Relaxed structures from a DFT study of Al(Me-amd)Cl adsorbed on Al/Rh-terminated RhAl(110)

They can include metastable forms and reference structures, such as a clean host or a free molecule. Learned potentials proposed many of the starting structures, and made any amorphous part.

A slab (Al33C4ClH9N2Rh32), relaxed in rev-vdW-DF2 with the first 32 atoms held:
81
Lattice="10.3569 0 0 -3.4523 9.7646 0 0 0 25" pbc="T T F"
Rh 0.863 1.221 6
Al 3.452 1.221 6
Rh 6.042 1.221 6
Al 8.631 1.221 6
Al 0 3.662 6
Rh 2.589 3.662 6
Al 5.178 3.662 6
Rh 7.768 3.662 6
Rh -0.863 6.103 6
Al 1.726 6.103 6
Rh 4.315 6.103 6
Al 6.905 6.103 6
Al -1.726 8.544 6
Rh 0.863 8.544 6
Al 3.452 8.544 6
Rh 6.042 8.544 6
Al 0 0 8.114
Rh 2.589 0 8.114
Al 5.178 0 8.114
Rh 7.768 0 8.114
Rh -0.863 2.441 8.114
Al 1.726 2.441 8.114
Rh 4.315 2.441 8.114
Al 6.905 2.441 8.114
Al -1.726 4.882 8.114
Rh 0.863 4.882 8.114
Al 3.452 4.882 8.114
Rh 6.042 4.882 8.114
Rh -2.589 7.324 8.114
Al 0 7.324 8.114
Rh 2.589 7.324 8.114
Al 5.179 7.324 8.114
Rh 0.84 1.236 10.204
Al 3.456 1.223 10.243
Rh 6.049 1.209 10.182
Rh 7.79 3.646 10.205
Rh 2.581 3.67 10.179
Al 5.176 3.661 10.248
Rh -0.852 6.098 10.177
Rh 4.316 6.103 10.189
Al 6.903 6.106 10.242
Al -1.724 8.542 10.243
Rh 0.862 8.545 10.187
Al 3.442 8.531 10.243
Rh 6.029 8.548 10.179
Al 8.637 1.232 10.282
Al 0 3.661 10.279
Al 1.73 6.109 10.253
Rh 2.592 0.012 12.247
Rh 4.3 2.445 12.247
Rh -2.586 7.314 12.24
Rh 7.775 0.016 12.313
Rh 0.872 4.902 12.264
Rh 6.048 4.89 12.251
Rh 2.596 7.339 12.261
Al 6.847 2.434 12.39
Rh 9.49 2.441 12.405
Al 1.743 2.45 12.381
Al -1.727 4.907 12.374
Al 3.467 4.894 12.436
Al 0.003 7.346 12.434
Al 6.916 9.715 12.385
Al 5.188 0.014 12.486
Al 5.184 7.345 12.469
Al 8.31 0.636 14.589
N 9.369 2.301 14.82
H 8.101 3.952 15.061
H -0.531 4.352 15.246
N 10.12 0.273 15.308
C 0.04 1.562 15.365
H 7.24 8.032 15.374
C 9.06 3.586 15.456
H -1.76 9.167 15.516
H 2.164 1.611 15.583
H 1.376 3.21 15.724
C -2.809 8.995 15.804
C 1.276 2.144 15.962
Cl 6.943 0.542 16.253
H 8.95 3.466 16.547
H -2.877 8.93 16.903
H 1.262 2.02 17.058

A slab (Al33C4ClH9N2Rh32), relaxed in rev-vdW-DF2 with the first 32 atoms held:
81
Lattice="10.3569 0 0 -3.4523 9.7646 0 0 0 25" pbc="T T F"
Rh 0.863 1.221 6
Al 3.452 1.221 6
Rh 6.042 1.221 6
Al 8.631 1.221 6
Al 0 3.662 6
Rh 2.589 3.662 6
Al 5.178 3.662 6
Rh 7.768 3.662 6
Rh -0.863 6.103 6
Al 1.726 6.103 6
Rh 4.315 6.103 6
Al 6.905 6.103 6
Al -1.726 8.544 6
Rh 0.863 8.544 6
Al 3.452 8.544 6
Rh 6.042 8.544 6
Al 0 0 8.114
Rh 2.589 0 8.114
Al 5.178 0 8.114
Rh 7.768 0 8.114
Rh -0.863 2.441 8.114
Al 1.726 2.441 8.114
Rh 4.315 2.441 8.114
Al 6.905 2.441 8.114
Al -1.726 4.882 8.114
Rh 0.863 4.882 8.114
Al 3.452 4.882 8.114
Rh 6.042 4.882 8.114
Rh -2.589 7.324 8.114
Al 0 7.324 8.114
Rh 2.589 7.324 8.114
Al 5.179 7.324 8.114
Rh 0.868 1.224 10.197
Al 3.448 1.225 10.248
Rh 6.049 1.215 10.183
Al 8.631 1.221 10.25
Al -0.005 3.646 10.247
Rh 2.573 3.664 10.19
Al 5.176 3.66 10.241
Rh 7.764 3.665 10.188
Rh -0.853 6.098 10.183
Al 1.737 6.119 10.236
Rh 4.317 6.104 10.189
Al 6.908 6.104 10.248
Al -1.727 8.54 10.242
Rh 0.865 8.543 10.187
Rh 6.034 8.546 10.184
Al 3.452 8.545 10.255
Rh 4.315 2.439 12.235
Rh 7.765 7.326 12.244
Rh -0.863 9.762 12.246
Rh 7.768 0.003 12.263
Rh -0.858 2.445 12.253
Rh 0.85 4.89 12.282
Rh 6.039 4.882 12.255
Rh 2.587 7.318 12.262
Al 0.005 0.001 12.402
Al 6.903 2.446 12.434
Al 3.433 4.858 12.395
Al 5.18 7.325 12.432
Al 1.724 9.763 12.42
Al -1.722 4.898 12.454
Al -0.012 7.309 12.459
Al 1.749 2.438 12.727
Al 0.985 4.521 14.65
N 1.612 2.639 14.925
H -0.013 1.337 15.099
H 1.557 0.543 15.375
H 3.868 1.288 15.524
C 2.776 3.123 15.505
N 2.776 4.435 15.486
H 4.84 4.952 15.457
C 0.982 1.469 15.55
H 3.69 6.301 15.624
C 3.888 5.262 15.921
H 4.827 2.728 15.988
C 3.843 2.246 16.061
Cl -0.408 5.075 16.192
H 0.853 1.627 16.633
H 3.993 5.224 17.017
H 3.64 2.042 17.126

A slab (Al33C4ClH9N2Rh32), relaxed in rev-vdW-DF2 with the first 32 atoms held:
81
Lattice="10.3569 0 0 -3.4523 9.7646 0 0 0 25" pbc="T T F"
Rh 0.863 1.221 6
Al 3.452 1.221 6
Rh 6.042 1.221 6
Al 8.631 1.221 6
Al 0 3.662 6
Rh 2.589 3.662 6
Al 5.178 3.662 6
Rh 7.768 3.662 6
Rh -0.863 6.103 6
Al 1.726 6.103 6
Rh 4.315 6.103 6
Al 6.905 6.103 6
Al -1.726 8.544 6
Rh 0.863 8.544 6
Al 3.452 8.544 6
Rh 6.042 8.544 6
Al 0 0 8.114
Rh 2.589 0 8.114
Al 5.178 0 8.114
Rh 7.768 0 8.114
Rh -0.863 2.441 8.114
Al 1.726 2.441 8.114
Rh 4.315 2.441 8.114
Al 6.905 2.441 8.114
Al -1.726 4.882 8.114
Rh 0.863 4.882 8.114
Al 3.452 4.882 8.114
Rh 6.042 4.882 8.114
Rh -2.589 7.324 8.114
Al 0 7.324 8.114
Rh 2.589 7.324 8.114
Al 5.179 7.324 8.114
Rh 0.857 1.228 10.182
Al 3.449 1.218 10.249
Rh 6.038 1.222 10.187
Rh 2.588 3.661 10.192
Al 5.174 3.665 10.24
Rh 7.773 3.658 10.179
Rh -0.86 6.101 10.185
Al 1.719 6.09 10.242
Rh 4.307 6.116 10.194
Al 6.899 6.106 10.249
Al -1.722 8.55 10.239
Rh 0.872 8.534 10.18
Rh 6.038 8.537 10.201
Al 8.632 1.219 10.251
Al 0 3.662 10.253
Al 3.466 8.551 10.251
Rh 2.581 0.002 12.246
Rh 6.04 4.878 12.233
Rh -2.572 7.331 12.243
Rh 4.315 2.442 12.255
Rh 9.489 2.444 12.263
Rh 0.863 4.887 12.259
Rh 2.59 7.345 12.297
Rh 4.316 9.762 12.258
Al 0.003 0.004 12.404
Al 1.725 2.437 12.443
Al 6.903 2.444 12.409
Al -1.727 4.887 12.414
Al 3.459 4.908 12.42
Al 1.698 9.754 12.419
Al 0.019 7.345 12.463
Al 5.213 7.304 12.714
Al 3.059 7.527 14.646
H 5.684 5.275 14.935
N 5.06 7.276 14.877
H 6.938 6.42 15.45
N 3.936 9.104 15.441
H 7.833 1.417 15.507
C 5.858 6.206 15.498
C 5.111 8.525 15.485
H 7.226 8.815 15.467
H 6.11 0.979 15.578
C 7.114 0.686 15.911
C 6.354 9.083 16.084
H 9.75 0.41 16.182
Cl 2.03 6.598 16.291
H 5.552 6.049 16.546
H 7.14 0.724 17.012
H 6.513 8.654 17.088

A slab (Al33C4ClH9N2Rh32), relaxed in rev-vdW-DF2 with the first 32 atoms held:
81
Lattice="10.3569 0 0 -3.4523 9.7646 0 0 0 25" pbc="T T F"
Rh 0.863 1.221 6
Al 3.452 1.221 6
Rh 6.042 1.221 6
Al 8.631 1.221 6
Al 0 3.662 6
Rh 2.589 3.662 6
Al 5.178 3.662 6
Rh 7.768 3.662 6
Rh -0.863 6.103 6
Al 1.726 6.103 6
Rh 4.315 6.103 6
Al 6.905 6.103 6
Al -1.726 8.544 6
Rh 0.863 8.544 6
Al 3.452 8.544 6
Rh 6.042 8.544 6
Al 0 0 8.114
Rh 2.589 0 8.114
Al 5.178 0 8.114
Rh 7.768 0 8.114
Rh -0.863 2.441 8.114
Al 1.726 2.441 8.114
Rh 4.315 2.441 8.114
Al 6.905 2.441 8.114
Al -1.726 4.882 8.114
Rh 0.863 4.882 8.114
Al 3.452 4.882 8.114
Rh 6.042 4.882 8.114
Rh -2.589 7.324 8.114
Al 0 7.324 8.114
Rh 2.589 7.324 8.114
Al 5.179 7.324 8.114
Rh 0.854 1.23 10.18
Al 3.447 1.215 10.239
Rh 6.044 1.228 10.201
Rh 7.776 3.649 10.195
Al 0.007 3.674 10.243
Rh 2.586 3.663 10.185
Al 5.183 3.659 10.249
Rh -0.862 6.104 10.192
Rh 4.309 6.107 10.179
Al 6.909 6.1 10.239
Al -1.723 8.547 10.249
Rh 0.869 8.536 10.182
Rh 6.044 8.543 10.187
Al 8.617 1.214 10.252
Al 1.726 6.103 10.253
Al 3.451 8.546 10.251
Rh 4.296 2.434 12.242
Rh 6.042 4.889 12.232
Rh -0.856 9.763 12.245
Rh 7.766 0.005 12.259
Rh 9.49 2.418 12.298
Rh 0.863 4.878 12.259
Rh -2.589 7.322 12.255
Rh 2.593 7.32 12.263
Al 0.028 0.011 12.421
Al 3.452 4.878 12.414
Al 8.625 4.857 12.421
Al 0 7.327 12.443
Al 5.18 7.322 12.408
Al 1.722 9.761 12.402
Al 1.705 2.42 12.464
Al 6.867 2.464 12.71
Al 9.008 2.204 14.644
N 7.013 2.495 14.876
H 6.427 4.508 14.928
N 8.097 0.641 15.432
H 5.152 3.388 15.445
H 4.816 0.994 15.456
C 6.936 1.247 15.481
C 6.236 3.581 15.493
H 4.157 8.338 15.489
H 5.889 8.741 15.575
C 4.888 9.053 15.901
C 5.68 0.717 16.081
H 2.264 9.391 16.191
Cl -0.299 3.095 16.297
H 6.545 3.735 16.541
H 4.853 9.013 17.002
H 5.524 1.161 17.078

A slab (Al33C4ClH9N2Rh32), relaxed in rev-vdW-DF2 with the first 32 atoms held:
81
Lattice="10.3569 0 0 -3.4523 9.7646 0 0 0 25" pbc="T T F"
Rh 0.863 1.221 6
Al 3.452 1.221 6
Rh 6.042 1.221 6
Al 8.631 1.221 6
Al 0 3.662 6
Rh 2.589 3.662 6
Al 5.178 3.662 6
Rh 7.768 3.662 6
Rh -0.863 6.103 6
Al 1.726 6.103 6
Rh 4.315 6.103 6
Al 6.905 6.103 6
Al -1.726 8.544 6
Rh 0.863 8.544 6
Al 3.452 8.544 6
Rh 6.042 8.544 6
Al 0 0 8.114
Rh 2.589 0 8.114
Al 5.178 0 8.114
Rh 7.768 0 8.114
Rh -0.863 2.441 8.114
Al 1.726 2.441 8.114
Rh 4.315 2.441 8.114
Al 6.905 2.441 8.114
Al -1.726 4.882 8.114
Rh 0.863 4.882 8.114
Al 3.452 4.882 8.114
Rh 6.042 4.882 8.114
Rh -2.589 7.324 8.114
Al 0 7.324 8.114
Rh 2.589 7.324 8.114
Al 5.179 7.324 8.114
Rh 0.856 1.23 10.178
Al 3.45 1.219 10.246
Rh 6.057 1.207 10.204
Al 0.012 3.679 10.239
Rh 2.59 3.662 10.187
Al 5.176 3.665 10.247
Rh 7.779 3.659 10.178
Rh -0.863 6.104 10.187
Rh 4.306 6.108 10.183
Al 6.904 6.101 10.246
Al -1.722 8.544 10.247
Rh 0.871 8.537 10.183
Rh 6.024 8.555 10.204
Al 8.62 1.206 10.261
Al 1.723 6.099 10.255
Al 3.451 8.543 10.277
Rh 6.035 4.891 12.248
Rh -0.852 9.761 12.248
Rh 4.31 2.436 12.252
Rh 9.483 2.425 12.287
Rh 0.855 4.871 12.264
Rh 2.578 7.308 12.267
Rh 7.764 7.316 12.252
Al 0.053 0.003 12.39
Rh 7.772 0.007 12.356
Al 6.889 2.492 12.386
Al 3.446 4.865 12.441
Al -0.015 7.312 12.442
Al 5.183 7.306 12.412
Al 1.708 9.763 12.412
Al 1.71 2.43 12.451
Al 8.626 4.864 12.451
Al 9.172 2.022 14.634
Cl 7.912 0.187 15.005
H 6.99 4.43 15.539
H 1.855 0.926 15.596
N 0.218 2.161 15.944
N 8.751 3.392 15.92
H 2.306 2.591 16.01
H 8.338 5.483 16.005
C 1.585 1.783 16.229
C 7.867 4.503 16.198
C -0.387 3.243 16.454
H 0.821 4.952 16.824
H 7.506 4.49 17.241
H 1.716 1.478 17.282
C 0.253 4.202 17.403
H -0.497 4.735 18
H 0.958 3.692 18.07
